Relaxed structures: amorphous Si66La34 oxynitride with 15% N

A learned potential made each cell by melting and quenching, and DFT then relaxed it at 0 K.

A cell of the glass, with its volume free (La13N9O54Si24), relaxed in r2SCAN+rVV10:
100
Lattice="10.9989 0 0 0 10.9989 0 0 0 10.9989" pbc="T T T"
Si 0.412 4.447 0.077
O 3.434 7.939 0.052
La 8.097 6.01 0.298
N 3.022 1.311 0.422
O 0.984 5.943 0.422
O 0.106 1.401 0.532
Si 2.358 9.051 0.547
Si 7.203 9.511 0.5
O 9.918 4.213 0.574
O 1.562 3.567 0.82
Si 0.051 7.269 0.776
O 8.698 10.103 0.841
O 7.094 7.988 0.942
Si 1.565 1.934 1.023
La 8.859 2.022 1.099
La 3.465 5.784 1.107
O 6.125 10.602 1.105
O 5.285 3.465 1.151
N 1.026 8.431 1.46
O 3.082 9.905 1.802
Si 3.233 0.524 1.892
O 9.885 6.735 1.923
O 7.723 4.041 2.12
Si 6.148 4.066 2.437
O 5.703 5.641 2.454
Si 6.196 0.264 2.604
N 1.802 1.319 2.704
O 7.187 1.526 2.661
O 9.944 0.659 2.79
O 4.587 0.727 2.882
O 3.987 7.376 2.999
O 3.113 4.561 3.143
O 0.62 5.284 3.167
La 9.198 9.424 3.263
Si 10.245 6.099 3.451
Si 0.344 0.87 3.607
O 6.82 10.149 3.586
Si 5.274 6.675 3.693
O 5.795 3.408 3.852
La 1.982 8.438 3.85
Si 1.931 5.025 4.146
O 6.57 7.51 4.17
O 9.195 5.174 4.264
O 10.39 7.494 4.268
N 0.505 10.406 4.476
O 10.825 2.159 4.601
La 3.769 2.521 4.657
La 7.93 3.028 4.728
O 4.774 5.805 5.01
O 1.981 6.411 5.013
N 1.859 3.85 5.335
O 3.575 9.153 5.509
La 5.979 9.349 5.649
O 6.525 1.157 5.686
O 8.64 9.062 5.658
Si 0.869 2.61 5.839
O 6.983 4.839 6.03
La 8.501 6.63 6.131
Si 0.762 10.824 6.111
N 1.709 1.216 6.28
Si 5.659 5.775 6.391
O 10.223 10.959 6.826
O 4.483 2.205 6.884
O 10.942 3.306 7.026
N 6.137 7.289 6.971
Si 2.98 9.01 7.03
O 1.436 9.595 6.988
Si 9.084 9.831 6.997
Si 5.962 1.668 7.107
La 1.58 5.628 7.285
O 4.699 5.023 7.514
O 7.633 10.362 7.513
O 2.933 7.498 7.6
O 7.16 2.66 7.687
O 10.498 6.589 7.69
O 3.971 9.809 8.024
O 2.577 3.439 8.134
O 9.566 8.9 8.245
O 5.761 0.659 8.431
Si 10.954 2.926 8.625
Si 3.822 4.263 8.675
La 3.001 1.036 8.766
Si 9.674 7.338 8.893
O 0.582 1.495 8.962
O 9.389 3.157 8.974
O 8.242 6.587 8.954
Si 7.095 10.872 8.982
Si 7.976 2.456 9.08
La 4.885 7.469 9.06
O 0.536 4.233 9.458
O 4.743 3.213 9.552
O 3.306 5.501 9.58
N 8.198 0.906 9.694
O 6.772 9.549 9.872
La 10.604 10.405 10.182
O 7.253 3.326 10.313
O 1.838 9.97 10.303
N 10.173 7.676 10.437
Si 5.748 3.865 10.634
O 5.775 5.476 10.592

A cell of the glass, with its volume free (La12N10O53Si25), relaxed in r2SCAN+rVV10:
100
Lattice="11.1581 0 0 0 11.1581 0 0 0 11.1581" pbc="T T T"
Si 6.953 5.041 0.097
Si 4.214 5.993 0.134
La 3.951 9.573 0.13
Si 9.613 2.03 0.25
La 1.3 4.458 0.196
O 10.573 9.47 0.184
O 10.155 3.578 0.474
Si 7.288 9.477 0.647
Si 2.783 1.308 0.707
O 8.404 10.705 0.82
O 10.619 0.876 0.961
O 5.614 5.488 0.959
O 8.285 5.179 1.137
O 0.554 6.739 1.148
O 1.914 2.526 1.222
O 7.943 8.082 1.191
Si 9.998 10.535 1.244
La 6.157 1.659 1.295
O 3.033 6.125 1.336
O 8.536 2.327 1.547
N 5.986 10.153 1.509
O 3.59 0.381 1.767
O 2.444 8.722 1.759
Si 1.901 7.222 1.922
Si 9.093 3.894 1.97
O 10.38 4.391 2.829
O 5.225 2.668 2.941
O 10.129 10.177 2.86
La 7.254 6.552 2.962
Si 6.167 9.529 3.067
N 5.543 8.004 3.215
O 7.872 3.977 3.285
O 1.539 6.934 3.534
O 7.744 9.422 3.508
La 2.988 10.522 3.823
Si 9.059 10.108 4.162
O 5.501 10.455 4.276
Si 4.824 2.35 4.476
O 3.56 1.36 4.57
N 8.84 0.481 4.811
La 11.016 5.434 4.794
O 8.682 5.894 4.754
Si 5.083 7.676 4.835
Si 8.245 4.316 4.857
O 5.496 6.07 4.872
N 3.534 8.306 4.887
Si 2.279 7.321 5
La 11.046 1.738 5.064
O 6.263 1.779 5.137
O 1.458 3.577 5.059
O 9.482 8.915 5.258
O 0.998 10.708 5.302
O 9.533 3.498 5.357
N 4.344 3.769 5.365
O 2.434 5.834 5.633
Si 7.552 1.016 5.783
Si 2.755 4.193 5.829
O 6.988 4.225 5.908
O 1.126 8.116 5.873
Si 5.654 9.98 5.892
Si 5.469 4.888 6.017
N 5.939 8.371 6.128
O 4.244 10.611 6.442
Si 0.961 9.623 6.488
O 6.863 10.843 6.546
Si 9.569 8.494 6.849
O 10.229 6.988 6.966
O 8.1 1.7 7.151
O 0.596 1.977 7.265
O 0.112 4.622 7.35
O 10.722 9.616 7.372
N 2.653 3.962 7.538
N 5.132 5.386 7.599
O 1.99 10.067 7.697
Si 1.096 3.402 7.924
O 8.378 8.664 7.904
Si 3.578 10.456 7.899
O 8.814 5.141 8.095
Si 10.279 5.729 8.061
La 7.491 3.454 8.52
Si 4.003 4.472 8.542
O 3.531 0.78 8.597
La 6.092 7.569 8.564
O 4.91 3.038 8.675
O 4.339 9.419 8.835
La 7.948 10.974 8.85
La 0.461 0.667 9.354
Si 4.639 1.643 9.43
O 0.994 3.042 9.503
O 10.924 6.131 9.478
O 6.056 0.92 9.648
N 9.324 1.514 9.851
N 3.572 4.986 10.104
O 7.263 6.053 10.064
O 6.954 9.301 10.236
O 4.606 7.453 10.729
O 2.09 0.205 10.874
O 4.066 1.909 10.94
O 6.829 3.494 10.859
La 9.789 7.279 11.077

A cell of the glass, with its volume free (La13N9O54Si24), relaxed in r2SCAN+rVV10:
100
Lattice="11.1544 0 0 0 11.1544 0 0 0 11.1544" pbc="T T T"
Si 10.418 5.159 0.192
O 3.434 5.87 0.228
O 4.563 2.354 0.252
O 0.78 5.734 0.257
O 7.023 9.233 0.34
Si 6.033 2.919 0.536
Si 0.387 0.223 0.828
O 1.364 1.629 1.038
O 1.899 7.876 0.999
O 5.787 6.968 1.081
O 3.387 10.273 1.054
O 10.042 0.582 1.336
La 7.762 0.009 1.384
Si 4.517 5.975 1.4
O 5.181 4.558 1.746
O 9.937 4.82 1.672
Si 2.217 9.347 1.685
La 7.644 5.439 2.04
N 0.822 10.192 1.964
O 6.914 2.744 2.055
Si 1.825 2.456 2.376
O 1.905 4.079 2.392
O 3.715 6.458 2.754
O 6.152 10.981 2.778
O 3.281 1.951 2.903
La 0.469 5.953 3.014
O 2.906 8.902 3.137
La 4.201 11.083 3.549
O 0.774 2.116 3.614
Si 7.146 2.639 3.71
O 6.362 6.173 3.735
La 4.021 4.112 3.81
O 9.259 6.241 3.905
Si 3.275 7.543 3.946
La 10.884 10.944 3.907
O 8.067 1.337 4.01
O 8.121 3.925 4.088
O 5.777 2.655 4.557
O 11.074 8.574 4.567
N 10.923 4.331 4.66
O 4.642 8.015 4.738
O 1.818 10.958 4.725
Si 9.353 4.843 4.772
N 2.024 6.78 4.759
O 8.667 10.214 4.851
Si 0.851 3.109 4.984
Si 5.678 6.704 5.083
Si 7.899 0.386 5.38
O 2.356 3.627 5.414
O 4.645 5.567 5.599
Si 0.975 7.866 5.632
La 8.929 8.108 5.831
O 6.416 0.172 5.942
O 0.5 2.023 6.128
O 6.682 7.36 6.139
Si 2.247 10.453 6.184
O 9.035 5.262 6.335
O 3.782 11.04 6.261
O 8.843 1.242 6.447
N 1.996 8.853 6.531
N 11.092 7.122 6.772
La 4.616 2.071 7.001
La 5.339 9.393 7.112
La 2.762 5.554 7.237
Si 10.296 5.791 7.371
O 1.312 11.15 7.372
O 9.907 9.917 7.523
Si 1.037 1.588 7.611
O 4.565 4.233 7.925
O 4.323 7.366 7.941
O 7.465 9.112 7.909
Si 9.166 1.548 8.013
N 0.126 4.638 8.036
O 2.451 2.114 8.192
O 6.461 2.392 8.385
O 8.834 3.171 8.374
O 9.096 6.468 8.423
N 10.802 1.807 8.564
La 6.62 4.73 8.628
Si 8.672 9.925 8.552
La 0.712 9.194 8.688
Si 10.433 3.475 8.859
O 3.183 9.657 8.941
O 5.387 0.2 9.028
N 8.259 0.397 8.97
Si 3.574 8.098 9.186
Si 6.703 1.095 9.339
N 2.152 7.21 9.472
Si 8.748 7.292 9.771
O 9.258 8.846 9.759
O 7.135 7.086 10.005
O 4.745 8.246 10.325
La 3.285 0.611 10.408
O 10.263 3.869 10.43
O 0.855 10.919 10.486
O 6.88 1.583 10.915
O 6.737 4.184 10.918
O 9.452 6.469 10.989
Si 2.058 6.683 11.035
Si 6.159 8.016 11.01

A cell of the glass, with its volume free (La13N9O54Si24), relaxed in r2SCAN+rVV10:
100
Lattice="11.0938 0 0 0 11.0938 0 0 0 11.0938" pbc="T T T"
O 9.765 1.582 0.105
O 7.19 3.385 0.084
Si 3.262 7.021 0.107
O 8.461 5.707 0.414
O 2.144 8.213 0.373
O 6.282 0.953 0.456
Si 3.26 2.305 0.472
O 7.637 8.313 0.624
La 2.279 10.542 0.564
O 2.256 5.863 0.83
O 10.211 7.636 0.845
N 4.721 7.375 0.894
Si 1.329 4.52 1.119
Si 8.675 7.203 1.105
O 11.045 10.774 1.205
O 2.436 3.385 1.509
N 3.816 1.125 1.591
Si 10.22 1.056 1.582
Si 5.368 0.498 1.735
O 5.405 9.95 1.716
Si 4.929 8.44 2.135
O 8.775 0.561 2.25
O 0.299 5.017 2.268
La 1.03 7.451 2.435
O 10.857 2.167 2.583
O 8.515 6.834 2.684
O 3.464 8.714 2.869
O 6.249 1.061 3.013
La 9.213 4.01 3.229
O 2.066 10.847 3.183
O 5.968 7.847 3.302
O 6.649 5.232 3.54
Si 7.786 0.684 3.554
La 2.126 2.051 3.603
Si 7.15 6.734 3.586
O 2.338 6.124 4.019
Si 3.119 9.927 3.975
O 4.051 3.107 4.136
O 10.965 6.57 4.447
N 7.648 10.349 4.428
N 8.165 2.051 4.568
O 4.504 10.492 4.562
O 9.792 8.609 4.74
La 4.551 5.179 4.861
O 7.721 7.248 5.039
O 9.101 5.274 5.078
O 2.266 9.135 5.093
Si 1.227 6.009 5.167
Si 9.488 6.966 5.217
Si 8.969 9.882 5.342
La 5.405 1.808 5.395
O 1.068 4.424 5.667
O 4.245 7.445 5.71
La 6.015 9.032 5.736
O 2.966 1.33 5.835
N 9.797 0.173 5.934
Si 8.744 1.535 6.1
Si 2.873 8.122 6.222
N 1.491 7.126 6.464
N 5.788 3.925 6.593
O 8.297 9.337 6.8
O 7.4 0.937 6.964
O 3.109 5.119 7.009
N 9.771 7.138 6.972
O 0.291 9.485 7.031
O 9.339 2.683 7.064
La 7.915 4.631 7.084
Si 1.701 4.374 7.217
O 0.725 1.077 7.266
Si 2.299 1.397 7.263
Si 10.752 10.934 7.302
Si 0.256 7.889 7.375
O 3.43 9.066 7.451
O 6.916 7.412 7.647
O 5.317 10.873 7.65
Si 8.438 7.986 7.739
O 2.262 2.923 7.855
O 0.537 4.738 8.238
O 2.929 0.425 8.389
Si 6.7 0.454 8.359
Si 3.942 10.267 8.408
La 4.543 4.489 8.688
O 10.156 0.021 8.795
O 0.597 7.818 8.93
O 6.415 1.87 9.128
O 8.841 8.085 9.294
O 7.258 10.4 9.31
La 10.836 2.492 9.36
O 8.994 4.333 9.397
O 6.624 5.427 9.546
O 3.76 6.574 9.727
La 10.687 6.154 9.901
O 4.235 9.77 9.885
La 6 7.968 9.963
Si 7.767 4.686 10.404
Si 6.033 2.303 10.688
N 4.497 2.976 10.653
La 9.163 10.094 10.664
O 1.998 1.611 10.769
O 0.514 4.156 10.889

A cell of the glass, with its volume free (La12N10O53Si25), relaxed in r2SCAN+rVV10:
100
Lattice="11.202 0 0 0 11.202 0 0 0 11.202" pbc="T T T"
O 1.109 3.085 0.196
O 1.531 0.047 0.458
Si 3.162 0.157 0.485
Si 8.68 4.546 0.746
O 7.786 0.852 0.796
O 7.055 4.254 0.809
Si 1.223 4.563 0.831
O 7.736 9.427 0.819
O 9.327 2.996 0.904
La 11.066 9.407 1.122
O 4.292 7.528 1.224
O 3.472 1.564 1.254
O 1.946 8.393 1.264
O 3.85 10.167 1.346
La 5.603 2.318 1.435
O 2.679 5.137 1.398
O 10.405 0.781 1.574
Si 9.018 1.581 1.676
Si 3.431 8.694 1.928
N 9.058 5.581 2.002
O 0.286 4.414 2.176
Si 7.841 9.045 2.398
La 1.357 1.795 2.478
O 4.995 4.373 2.47
O 6.707 7.996 2.746
O 9.386 8.598 2.655
Si 3.507 4.834 2.798
Si 10.348 5.278 3.027
La 6.836 5.86 3.002
N 8.431 1.819 3.31
O 7.699 10.396 3.289
O 5.768 1.01 3.436
O 0.671 9.775 3.474
O 2.618 3.72 3.563
N 3.305 8.846 3.652
O 2.616 0.364 3.874
Si 7.262 0.622 3.853
O 3.663 6.115 3.89
O 11.173 6.385 3.869
Si 2.112 10.041 4.197
O 11.022 1.777 4.288
N 9.757 4.245 4.291
Si 9.59 2.52 4.424
Si 3.525 7.56 4.752
La 10.324 8.353 4.798
O 8.172 7.123 5.065
O 5.069 2.954 5.435
O 7.284 0.531 5.488
La 1.827 4.925 5.453
O 6.652 5.016 5.499
La 4.322 0.893 5.581
O 4.863 7.8 5.738
N 2.222 7.295 5.8
O 9.606 10.442 5.804
N 1.977 10.065 5.907
Si 9.747 4.397 5.995
N 9.402 2.707 6.155
Si 7.558 6.218 6.21
O 2.271 2.308 6.364
Si 5.995 3.755 6.432
La 0.343 0.721 6.467
Si 8.265 10.913 6.536
O 11.129 4.821 6.686
Si 1.815 8.604 6.761
O 8.776 5.374 6.923
Si 5.201 7.627 7.343
O 0.17 8.47 7.297
O 7.348 9.819 7.276
O 6.655 6.85 7.409
N 7.042 3.053 7.512
O 5.059 4.551 7.521
Si 8.541 2.361 7.612
O 8.72 0.736 7.725
N 5.264 0.398 7.923
Si 2.246 2.898 7.906
N 2.345 4.597 7.969
O 4 6.784 8.039
O 5.292 8.896 8.328
O 0.758 2.457 8.424
Si 3.851 5.181 8.398
O 2.252 8.797 8.374
Si 6.18 10.278 8.369
O 0.414 10.781 8.632
O 3.451 2.232 8.729
Si 0.651 9.187 8.776
O 9.334 2.9 8.926
La 10.884 4.761 9.073
Si 4.636 1.237 9.247
La 6.657 4.251 9.567
O 6.881 10.526 9.839
O 4.347 5.163 9.939
O 0.342 8.439 10.138
O 3.872 0.162 10.241
La 11.011 1.263 10.249
O 5.617 2.182 10.185
O 8.951 5.071 10.436
O 9.505 10.673 10.551
La 2.857 7.125 10.67
O 0.886 5.668 10.904
Si 7.978 10.658 11.014
